Relaxed surfaces of HfSc4N5 (C2/m)

Miller indices refer to the conventional cell with roughly a = 10.6 Å, b = 3.2 Å, c = 7.8 Å, beta = 119.5°. A slab's termination, or an adsorbate's site, needn't be the most stable one. Unless it was free, the lattice is the bulk crystal's, which may come from another functional.

A (31-2) slab (5 Hf, 25 N and 20 Sc atoms), relaxed in r2SCAN:
50
Lattice="7.1109 0 0 -0.0075 7.1167 0 0 0 24.055" pbc="T T F"
N 2.099 0.705 7.54
N 3.55 3.56 7.55
N 0.691 5.022 7.544
N 5.009 6.414 7.544
Sc 4.244 1.427 7.593
N 6.406 2.105 7.579
Sc 1.435 2.864 7.588
Sc 5.667 4.273 7.601
Sc 2.853 5.689 7.599
Hf 0 7.102 7.632
N 7.108 0.018 9.716
Sc 2.166 0.716 9.804
N 4.285 1.43 9.756
Hf 6.393 2.15 9.798
N 1.396 2.846 9.751
Sc 3.529 3.56 9.785
N 5.69 4.247 9.778
Sc 0.729 4.982 9.798
N 2.842 5.696 9.754
Sc 4.945 6.391 9.805
Sc 0.018 0.012 12.026
N 2.134 0.713 12.027
Sc 4.25 1.413 12.029
N 6.393 2.153 12.007
Sc 1.445 2.846 12.035
N 3.576 3.564 12.031
Hf 5.685 4.271 12.027
N 0.685 4.978 12.024
Sc 2.815 5.696 12.02
N 4.978 6.389 12.048
Sc 2.102 0.71 14.25
N 4.271 1.407 14.339
Sc 6.426 2.151 14.25
N 1.418 2.846 14.301
Sc 3.531 3.56 14.257
N 5.681 4.295 14.277
Sc 0.731 4.982 14.27
N 2.864 5.696 14.304
Hf 4.978 6.392 14.257
N 7.086 7.112 14.299
Hf 4.26 1.44 16.423
N 2.169 0.721 16.515
N 6.362 2.128 16.511
Sc 1.407 2.853 16.456
N 3.569 3.52 16.511
Sc 5.704 4.269 16.454
N 0.71 4.982 16.505
Sc 2.825 5.679 16.467
N 4.965 6.437 16.476
Sc 0.017 7.115 16.462

A (101) slab (5 Hf, 25 N and 20 Sc atoms), relaxed in r2SCAN:
50
Lattice="3.1836 0 0 0 15.9162 0 0 0 24.0421" pbc="T T F"
N 0 9.6 7.53
N 0 12.674 7.536
Sc 1.592 1.592 7.597
N 0 3.19 7.551
Sc 1.592 4.749 7.568
N 0 6.387 7.574
Sc 1.592 7.95 7.581
Sc 1.592 14.359 7.597
N 0 15.904 7.554
Hf 1.592 11.15 7.656
N 1.592 4.806 9.746
N 1.592 7.93 9.748
N 1.592 11.141 9.719
N 1.592 1.6 9.779
Sc 0 3.185 9.761
Hf 0 6.362 9.787
Sc 0 9.527 9.826
Sc 0 12.774 9.824
N 1.592 14.326 9.75
Sc 0 15.913 9.764
N 0 0.039 12.023
Hf 1.592 1.595 12.021
N 0 3.151 12.019
Sc 1.592 4.765 12.035
N 0 6.362 12.001
Sc 1.592 7.966 12.04
N 0 9.553 12.021
Sc 1.592 11.14 12.002
N 0 12.744 12.041
Sc 1.592 14.341 12.008
Sc 0 6.333 14.218
Sc 0 9.58 14.216
Sc 0 0.005 14.281
N 1.592 1.59 14.263
Sc 0 3.193 14.278
N 1.592 4.78 14.292
N 1.592 7.966 14.323
N 1.592 11.176 14.294
Hf 0 12.744 14.255
N 1.592 14.3 14.297
Sc 1.592 1.598 16.446
Sc 1.592 4.747 16.445
Hf 1.592 7.957 16.386
N 0 0 16.491
N 0 3.202 16.488
N 0 6.432 16.507
N 0 9.507 16.512
Sc 1.592 11.156 16.461
N 0 12.719 16.468
Sc 1.592 14.358 16.474
